Relaxed point defects in SiSe4Mg2Al (P-3m1)

Each is one defect in a periodic cell, named by the atoms that it adds and removes. Nearby atoms may have rearranged, and its site needn't be the most stable one. Unless it was free, the lattice is the bulk crystal's, which may come from another functional.

One Se vacancy (Al14Mg28Se55Si14), relaxed in HSE06:
111
Lattice="9.7961 -3.3935 0 -11.7553 13.5739 0 -1.9592 -3.3935 27.9983" pbc="T T T"
Si 5.915 -1.148 0.32
Si 3.882 2.261 0.321
Si -1.939 5.625 0.321
Si -7.87 9.027 0.32
Si -3.901 9.082 0.321
Si -9.798 12.484 0.32
Si 0.001 2.263 0.82
Se 5.918 -1.139 2.625
Se 3.883 2.269 2.626
Se -1.949 5.622 2.626
Se -7.866 9.019 2.625
Se -3.895 9.076 2.626
Se -9.809 12.483 2.625
Mg -3.919 6.787 3.949
Mg 0.001 -0.064 4.044
Mg 3.938 -0.005 3.96
Mg -2.016 3.425 4.044
Mg 2.014 3.427 4.044
Mg -0.006 6.808 3.959
Mg -5.894 10.166 3.959
Se -1.915 1.156 5.519
Se 1.916 1.157 5.519
Se -0.001 4.474 5.519
Se -3.942 4.536 5.605
Se -5.856 7.933 5.604
Se -1.957 7.893 5.605
Se -7.837 11.312 5.585
Mg 1.958 -1.151 7.157
Mg 5.861 -1.12 7.157
Mg 0 2.262 7.162
Mg -1.974 5.645 7.176
Mg -5.879 5.674 7.176
Mg -3.901 9.041 7.176
Mg -7.819 9.058 7.157
Se 3.9 0.008 8.549
Se -9.793 10.16 8.549
Se -5.861 10.192 8.549
Se 0.011 0.001 8.555
Se -1.963 3.383 8.555
Se 1.953 3.402 8.555
Se -3.918 6.787 8.58
Al 5.884 -3.389 10.844
Al 0.002 0 10.85
Al 3.911 0.004 10.844
Al 1.959 3.396 10.85
Al -9.796 10.173 10.844
Al -1.96 3.392 10.85
Al -3.918 6.787 10.869
Se 3.919 -2.262 11.868
Se -1.956 1.131 11.884
Se 1.959 1.134 11.884
Se -3.922 4.517 11.885
Se -0.002 4.522 11.884
Se -5.882 7.925 11.885
Se -11.747 11.312 11.885
Se 7.836 -4.526 16.087
Se 1.96 -1.133 16.09
Se -3.919 2.263 16.09
Se -0.001 2.262 16.089
Se -5.88 5.654 16.091
Se -1.959 5.655 16.089
Se -7.838 9.047 16.088
Al 5.877 -3.395 17.128
Al 0 -0.001 17.128
Al -5.878 3.392 17.134
Al -1.959 3.393 17.131
Al -7.838 6.785 17.131
Al -3.919 6.785 17.128
Al -9.796 10.178 17.131
Se 1.96 -3.396 19.418
Se 5.877 -3.391 19.414
Se 0.002 -0.002 19.414
Se -5.878 3.393 19.422
Se -1.958 3.395 19.418
Se -7.84 6.787 19.418
Se -3.921 6.785 19.414
Mg -0.002 -2.267 20.819
Mg 3.917 -2.265 20.826
Mg -1.955 1.132 20.819
Mg 1.957 1.133 20.826
Mg -3.916 4.525 20.826
Mg -9.796 7.918 20.833
Mg -5.881 7.921 20.819
Se 3.92 -4.525 22.405
Se -1.959 -1.132 22.384
Se 1.953 -1.132 22.399
Se -3.916 2.257 22.399
Se -0.001 2.26 22.405
Se -5.875 5.66 22.399
Se -11.756 9.05 22.405
Mg 1.937 -3.383 24.001
Mg -3.897 -0.016 24.005
Mg -0.024 -0.011 24.005
Mg -5.877 3.392 23.975
Mg -1.957 3.368 24
Mg -7.815 6.8 24.001
Mg -3.915 6.812 24.005
Se 5.897 -5.649 25.398
Se -0.015 -2.251 25.399
Se 3.916 -2.265 25.351
Se -1.962 1.111 25.398
Se -7.836 4.527 25.352
Se -3.915 4.522 25.351
Se -9.795 7.917 25.361
Si 3.903 -2.264 27.634
Si -7.831 4.54 27.634
Si -3.908 4.514 27.634
Si -9.796 7.92 27.644
Si 6.002 -5.588 27.702
Si -0.12 -2.186 27.702
Si -1.963 0.991 27.702
